Relaxed surfaces of WO3 (P4/nmm)

Miller indices refer to the conventional cell with roughly a = 5.3 Å, c = 3.9 Å. A slab's termination, or an adsorbate's site, needn't be the most stable one. Unless it was free, the lattice is the bulk crystal's, which may come from another functional.

A (100) slab (18 O and 6 W atoms), relaxed in r2SCAN+rVV10:
24
Lattice="3.9488 0 0 0 5.2945 0 0 0 30.6234" pbc="T T F"
O 0.074 3.589 7.534
W 0.312 3.964 9.17
O 2.073 3.966 9.334
O 3.938 0.402 9.767
O 3.94 2.725 10.526
O 1.919 1.116 11.534
W 3.661 1.168 11.497
O 0.01 4.819 12.439
O 3.935 2.206 13.042
W 0.271 3.823 14.022
O 2.014 3.808 14.03
O 0 0.087 15.043
O 0 2.734 15.581
O 1.935 1.161 16.593
W 3.678 1.176 16.601
O 0.014 4.853 17.581
O 3.939 2.172 18.185
W 0.288 3.815 19.126
O 2.03 3.763 19.089
O 0.009 0.078 20.097
O 0.011 3.05 20.857
O 1.876 1.319 21.289
W 3.637 1.317 21.453
O 3.875 0.942 23.089

A (001) slab (30 O and 10 W atoms), relaxed in r2SCAN+rVV10 with the first 12 atoms held:
40
Lattice="5.2945 0 0 0 5.2945 0 0 0 34.5684" pbc="T T F"
W 1.324 1.324 13.61
O 3.971 3.971 15.268
O 1.324 1.324 15.352
W 3.971 3.971 17.009
O 0 0 17.284
O 2.647 0 17.284
O 0 2.647 17.284
O 2.647 2.647 17.284
W 1.324 1.324 17.559
O 3.971 3.971 19.216
O 1.324 1.324 19.301
W 3.971 3.971 20.958
O 3.971 3.971 7.264
W 3.971 3.971 8.948
O 0.024 0.024 9.242
O 2.623 0.024 9.242
O 0.024 2.623 9.242
O 2.623 2.623 9.242
W 1.324 1.324 9.666
O 3.971 3.971 11.288
O 1.324 1.324 11.387
W 3.971 3.971 13.025
O 0.002 0.002 13.316
O 2.646 0.002 13.316
O 0.002 2.646 13.316
O 2.646 2.646 13.316
O 2.649 2.649 21.252
O 5.293 2.649 21.252
O 2.649 5.293 21.252
O 5.293 5.293 21.252
W 1.324 1.324 21.544
O 3.971 3.971 23.181
O 1.324 1.324 23.28
W 3.971 3.971 24.903
O 2.671 2.671 25.326
O 5.27 2.671 25.326
O 2.671 5.27 25.326
O 5.27 5.27 25.326
W 1.324 1.324 25.62
O 1.324 1.324 27.304
